Relaxed point defects in CsCo2Al9 (P6/mmm)

Each is one defect in a periodic cell, named by the atoms that it adds and removes. Nearby atoms may have rearranged, and its site needn't be the most stable one. Unless it was free, the lattice is the bulk crystal's, which may come from another functional.

One interstitial H atom (Al18Co4Cs2H), relaxed in r2SCAN with the lattice free:
25
Lattice="0 0 7.872 3.9935 6.9709 0 -7.987 0 0" pbc="T T T"
Al -3.915 0.014 0.026
Al -5.351 1.553 1.918
Al -2.603 1.567 1.918
Al 0.008 3.073 1.918
Al -3.986 3.925 1.918
Al -1.357 5.446 1.918
Al 1.391 5.431 1.918
Al -3.915 0.014 3.81
Cs -7.945 0.014 3.895
Co -3.993 2.321 3.894
Al -1.981 3.477 3.867
Al 2.013 3.522 3.867
Co 0 4.677 3.894
H -5.908 0.014 5.854
Al -2.643 1.532 5.854
Al -5.351 1.701 5.854
Al 0.063 3.047 5.854
Al -3.93 3.951 5.854
Al -1.358 5.297 5.854
Al 1.351 5.466 5.854
Cs -7.945 0.014 7.813
Co -3.993 2.321 7.813
Al -1.981 3.477 7.84
Al 2.013 3.522 7.84
Co 0 4.677 7.813
